Relaxed point defects in AlSbO4 (P-421m)

Each is one defect in a periodic cell, named by the atoms that it adds and removes. Nearby atoms may have rearranged, and its site needn't be the most stable one. Unless it was free, the lattice is the bulk crystal's, which may come from another functional.

One interstitial H atom (Al40HO160Sb40, charge +1), loosely relaxed in r2SCAN+rVV10:
241
Lattice="13.5781 4.526 0 -4.526 13.5781 0 4.526 9.0521 11.9036" pbc="T T T"
H 0.407 4.347 0.598
Al -0.098 2.109 0.7
Al 4.522 2.258 0.699
O 5.864 3.623 0.699
O 1.198 3.74 0.687
O -1.261 5.367 0.7
O 3.169 5.419 0.694
O 7.687 5.431 0.696
O 12.18 5.376 0.695
Al 4.543 6.807 0.702
Al 9.045 6.784 0.701
Al 0.012 6.855 0.702
O 10.411 8.149 0.693
O 1.363 8.159 0.699
O 5.89 8.154 0.699
O -1.352 9.955 0.696
O 3.177 9.958 0.697
O 7.708 9.964 0.693
Al 0.001 11.312 0.701
Al 4.528 11.318 0.702
Al 9.058 11.322 0.701
O -3.18 12.673 0.695
O 1.347 12.674 0.695
O 5.883 12.67 0.697
O 10.414 12.674 0.696
O -1.362 14.483 0.695
O 3.154 14.483 0.697
O 7.693 14.482 0.697
Al 4.509 15.829 0.702
Al 9.043 15.837 0.701
O 5.856 17.179 0.697
O 3.619 3.113 2.186
Sb 6.785 4.524 2.156
Sb 2.319 4.589 2.214
O 0.883 5.95 2.203
O 5.373 5.931 2.208
O 9.904 5.926 2.204
O -0.86 7.641 2.202
O 3.663 7.637 2.208
O 8.198 7.649 2.203
O 12.704 7.613 2.187
Sb 11.31 9.044 2.159
Sb 2.271 9.063 2.162
Sb 6.802 9.066 2.154
O 0.86 10.46 2.206
O 5.387 10.46 2.205
O 9.93 10.467 2.198
O -0.86 12.167 2.204
O 3.664 12.172 2.205
O 8.2 12.173 2.204
Sb -2.262 13.568 2.153
Sb 2.254 13.573 2.158
Sb 6.787 13.577 2.157
Sb 11.312 13.585 2.157
O 0.843 14.991 2.204
O 5.374 14.978 2.207
O 9.908 14.989 2.204
O 3.656 16.692 2.208
O 8.182 16.692 2.205
Sb 6.752 18.07 2.168
O 9.915 19.521 2.183
O 1.4 3.686 3.725
O 7.638 5.382 3.743
O 1.405 8.197 3.742
O 5.945 8.208 3.741
O 10.458 8.192 3.743
O 3.124 9.909 3.749
O 7.658 9.914 3.742
O 12.188 9.898 3.733
O 1.396 12.722 3.743
O 5.933 12.721 3.743
O 10.461 12.724 3.742
O -1.414 14.437 3.737
O 3.107 14.432 3.744
O 7.644 14.436 3.742
O 12.175 14.433 3.743
O 1.383 17.252 3.738
O 10.449 17.253 3.739
O 7.643 18.95 3.731
O 3.144 5.402 3.785
Sb 4.549 6.813 3.804
Sb 9.047 6.787 3.793
Sb -0.002 11.312 3.795
Sb 4.527 11.319 3.792
Sb 9.059 11.321 3.792
Sb 13.574 11.323 3.801
Sb -0.009 15.836 3.796
Sb 4.512 15.829 3.794
Sb 9.048 15.842 3.792
O 5.917 17.236 3.758
Sb 9.047 20.362 3.787
O 12.673 7.696 5.244
Al 6.795 9.061 5.249
Al 11.316 9.052 5.246
O 9.965 10.41 5.247
Al 2.257 13.574 5.248
Al 6.789 13.579 5.241
Al 11.312 13.583 5.249
O 9.96 14.939 5.249
O -0.917 16.748 5.248
O 12.668 16.748 5.25
Al 2.259 18.103 5.248
Al 6.788 18.104 5.249
Al 11.314 18.103 5.245
O 5.432 19.459 5.249
O 9.961 19.465 5.243
Al 2.257 4.527 5.265
O 5.439 5.889 5.257
O 3.623 7.704 5.256
O 8.145 7.697 5.251
Al 2.261 9.054 5.251
O 0.905 10.408 5.253
O 5.434 10.41 5.25
O 14.484 10.41 5.251
O 3.616 12.221 5.251
O 8.147 12.222 5.25
O 12.665 12.222 5.255
O 0.903 14.935 5.252
O 5.427 14.931 5.252
O 3.609 16.743 5.251
O 8.144 16.75 5.251
O 5.882 8.149 6.648
O 10.408 8.144 6.645
O 12.22 9.956 6.648
O 5.878 12.669 6.641
O 10.403 12.674 6.649
O 3.169 14.483 6.649
O 7.697 14.488 6.642
O 12.22 14.484 6.65
O 1.351 17.2 6.649
O 5.879 17.197 6.649
O 10.409 17.205 6.648
O 3.171 19.009 6.648
O 7.695 19.012 6.647
O 12.224 19.015 6.644
O 3.168 5.432 6.655
Al 4.525 6.791 6.659
O 3.168 9.96 6.652
O 7.699 9.961 6.65
Al 4.523 11.313 6.652
Al 9.053 11.315 6.652
Al 13.575 11.315 6.659
O 1.354 12.669 6.65
O 14.932 12.67 6.651
Al 0.001 15.843 6.656
Al 4.523 15.842 6.653
Al 9.054 15.847 6.652
Al 13.575 15.84 6.655
Al 4.526 20.366 6.654
Al 9.05 20.367 6.653
O 10.406 21.724 6.653
Sb 6.79 9.05 8.106
Sb 2.261 9.053 8.109
Sb 11.309 9.051 8.107
Sb 2.264 13.576 8.106
Sb 6.785 13.578 8.089
Sb 11.311 13.578 8.108
Sb 2.262 18.107 8.106
Sb 6.787 18.105 8.106
Sb 11.321 18.112 8.105
Sb 11.315 22.629 8.115
O 3.666 7.647 8.159
O 5.389 10.461 8.158
O 9.905 10.46 8.158
O 14.431 10.455 8.158
O 3.672 12.173 8.161
O 8.187 12.173 8.158
O 12.712 12.169 8.159
O 0.863 14.985 8.161
O 5.384 14.984 8.158
O 9.915 14.992 8.154
O 14.433 14.983 8.159
O 3.663 16.695 8.157
O 8.197 16.705 8.155
O 12.72 16.7 8.158
O 0.858 19.513 8.159
O 5.384 19.51 8.156
O 9.911 19.513 8.156
O 3.668 21.223 8.158
O 8.191 21.223 8.156
O 12.722 21.223 8.158
O 5.926 8.199 9.696
O 3.12 9.906 9.701
O 7.637 9.913 9.699
Sb 4.531 11.312 9.739
Sb 9.042 11.316 9.742
Sb 13.569 11.307 9.745
O 5.933 12.737 9.701
O 10.439 12.727 9.698
O 14.973 12.715 9.691
O 3.134 14.419 9.703
O 7.663 14.448 9.668
O 12.165 14.434 9.698
Sb 4.523 15.844 9.738
Sb 13.573 15.839 9.743
Sb 9.068 15.859 9.738
O 1.409 17.249 9.696
O 5.931 17.245 9.697
O 14.987 17.243 9.696
O 10.466 17.258 9.697
O 3.122 18.96 9.696
O 7.648 18.959 9.695
O 12.182 18.965 9.696
Sb -0.004 20.367 9.745
Sb 4.526 20.365 9.743
Sb 9.051 20.369 9.745
Sb 13.585 20.37 9.747
O 5.925 21.773 9.695
O 10.457 21.771 9.698
O 7.637 23.485 9.696
O 12.171 23.487 9.698
Al 6.859 13.633 11.134
O 5.431 10.41 11.217
O 9.946 10.415 11.203
O 3.615 12.192 11.219
O 8.112 12.222 11.214
O 12.658 12.215 11.203
Al 15.811 13.55 11.189
Al 11.309 13.575 11.198
O 5.454 14.946 11.207
O 9.952 14.937 11.204
O 14.478 14.929 11.204
O 3.618 16.744 11.205
O 8.145 16.743 11.205
O 12.673 16.749 11.205
Al 2.26 18.111 11.196
Al 6.795 18.112 11.196
Al 11.322 18.114 11.197
Al 15.832 18.095 11.19
O 0.905 19.463 11.205
O 5.435 19.461 11.204
O 9.961 19.462 11.203
O 14.505 19.467 11.209
O 3.617 21.27 11.204
O 8.142 21.274 11.204
O 12.677 21.274 11.205
Al 2.265 22.619 11.196
Al 6.782 22.627 11.195
Al 11.313 22.629 11.198
O 9.949 23.98 11.204
O 12.661 25.793 11.203
